Relaxed structures: F-43m GaP(110) on Fm-3m PbS(100)

5 cells of GaP(110) on 6 of PbS(100), with [1-11] along [01-3]; the film is strained by +3.8% and −2.2% in the plane and −0.9% along its normal. The learned potential PET-MAD placed the film on the substrate, for up to three pairs of terminations. DFT then relaxed up to 6 Å on each side of the interface, with the rest of the substrate held and the rest of the film rigid, and the same atoms of each slab alone.

The strained slab of F-43m GaP(110) alone (50 Ga and 50 P atoms), relaxed in r2SCAN+rVV10:
100
Lattice="4.2033 8.4066 0 -8.4066 8.4066 0 0 0 30.72" pbc="T T F"
P -1.297 3.017 6.618
P 2.066 4.699 6.618
P -3.819 8.061 6.618
P -0.456 9.743 6.619
P -2.977 14.786 6.618
Ga -0.138 4.905 7.226
Ga 3.225 6.585 7.226
Ga -6.023 8.266 7.227
Ga -2.66 9.949 7.227
Ga 0.702 11.63 7.226
Ga -0.729 1.884 8.63
Ga -3.251 6.927 8.629
Ga 0.112 8.609 8.63
Ga -5.773 11.972 8.629
Ga -2.41 13.653 8.63
P -4.302 4.822 8.711
P -0.938 6.503 8.711
P 2.425 8.185 8.71
P -6.823 9.866 8.71
P -3.46 11.546 8.71
P -1.347 3.114 10.59
P 2.017 4.795 10.59
Ga -0.302 5.23 10.623
Ga 3.061 6.913 10.622
P -3.869 8.156 10.59
Ga -6.187 8.594 10.622
P -0.506 9.839 10.59
Ga -2.824 10.274 10.622
Ga 0.538 11.955 10.623
P -3.028 14.883 10.591
Ga -0.731 1.878 12.504
P -4.299 4.812 12.503
P -0.936 6.494 12.503
Ga -3.253 6.922 12.504
P 2.426 8.175 12.503
Ga 0.11 8.603 12.504
P -6.821 9.856 12.503
P -3.458 11.537 12.503
Ga -5.775 11.966 12.504
Ga -2.412 13.647 12.504
P -1.357 3.131 14.408
P 2.006 4.812 14.408
Ga -0.31 5.241 14.408
Ga 3.052 6.922 14.408
P -3.879 8.175 14.408
Ga -6.195 8.603 14.408
P -0.516 9.856 14.408
Ga -2.832 10.285 14.408
Ga 0.53 11.966 14.408
P -3.038 14.9 14.408
Ga -0.731 1.878 16.313
P -4.299 4.812 16.313
P -0.936 6.494 16.313
Ga -3.253 6.922 16.313
P 2.426 8.175 16.313
Ga 0.11 8.603 16.313
P -6.821 9.856 16.313
P -3.458 11.537 16.313
Ga -5.775 11.966 16.313
Ga -2.412 13.647 16.313
P -1.357 3.131 18.217
P 2.006 4.812 18.217
Ga -0.31 5.241 18.218
Ga 3.052 6.922 18.218
P -3.879 8.175 18.217
Ga -6.195 8.603 18.218
P -0.516 9.856 18.217
Ga -2.832 10.285 18.218
Ga 0.53 11.966 18.218
P -3.038 14.9 18.217
Ga -0.723 1.869 20.099
P -4.288 4.794 20.132
P -0.926 6.476 20.132
Ga -3.245 6.913 20.099
P 2.437 8.157 20.132
Ga 0.118 8.594 20.099
P -6.811 9.838 20.132
P -3.448 11.52 20.132
Ga -5.767 11.957 20.099
Ga -2.404 13.638 20.099
P -1.359 3.141 22.011
P 2.003 4.822 22.011
P -3.881 8.185 22.011
P -0.519 9.866 22.011
P -3.041 14.91 22.011
Ga -0.309 5.246 22.092
Ga 3.054 6.927 22.092
Ga -6.194 8.609 22.092
Ga -2.831 10.29 22.092
Ga 0.532 11.971 22.092
Ga -0.558 1.542 23.494
Ga -3.081 6.586 23.494
Ga 0.282 8.267 23.494
Ga -5.603 11.63 23.494
Ga -2.24 13.311 23.494
P -4.239 4.698 24.102
P -0.876 6.379 24.102
P 2.486 8.061 24.102
P -6.761 9.742 24.102
P -3.398 11.423 24.102
